Tetragonal ScNbBi from first principles

ScNbBi was derived from ScZrBi (I4/mmm; itself a constructed crystal) by replacing Zr by Nb.

The geometry is from r2SCAN (VASP, 450 eV cutoff) under symmetry constraints. Values from PBEsol (GPAW), the machine-learned potential PET-OMAD-S and optPBE-vdW (VASP) follow a separate relaxation.

Computing times, on virtual CPUs of a shared Intel Xeon server
Method | k-points | One run
r2SCAN (VASP) | 8×8×8 | not given
PBEsol (GPAW) | 8×8×8 | 1.8 min on 8 CPUs
optPBE-vdW (VASP) | 8×8×8 | not given
MS2 (VASP) | 8×8×8 | not given
PET-OMAD-S | n/a | under 1 s on 1 CPU
PBEsol+DMFT (w2dynamics) | 8×8×8 | not given
One run is the wall time to compute the 6-atom cell from scratch, at fixed geometry with those k-points, plus any analysis of its bands, orbitals and charges, which differs between methods. DMFT's k-points and times are for primitive cells, which can have fewer atoms, and one run covers its bands and all the iterations of its loop.

optPBE-vdW is a nonlocal van der Waals functional whose exchange was fitted to molecular dimers. The density of states is a broadened average over interpolated bands, and can be 20% or more from the value at the Fermi level itself.

Property | r2SCAN | PBEsol | PET-OMAD-S | optPBE-vdW
Formation energy (eV/atom) | −0.413 | −0.390 | −0.383 | −0.314
Volume per atom (Å³) | 22.33 | 21.59 | 21.62 | 22.65
Bulk modulus (GPa) | n/a | n/a | 94 | n/a
Density of states at E_F (states/eV per atom) | 0.66 | 0.71 | n/a | 0.76

It has no band gap in r2SCAN, and the states at the Fermi level are mainly Sc d and Nb d. Dynamical mean-field theory (PBEsol+DMFT in w2dynamics; U = 3 eV and J = 0.48 eV on Nb d) describes the paramagnet at 600 K. Such results depend on U and J. The paramagnet is a Fermi liquid. It has a mass enhancement of 1.1 and no large unscreened d moment.

At 0 K, PET-OMAD-S finds it unstable, with imaginary vibration in a supercell of 24 atoms (down to 32i cm⁻¹).

The crystal is tetragonal (I4/mmm). Its primitive cell in fractional coordinates:
a, b, c = 4.172, 4.172, 8.242 Å; α, β, γ = 104.66°, 75.34°, 90°
Sc 0.1612 0.8388 0.6776
Sc 0.8388 0.1612 0.3224
Nb 0.5 0 0
Nb 0 0.5 0
Bi 0.3572 0.6428 0.2856
Bi 0.6428 0.3572 0.7144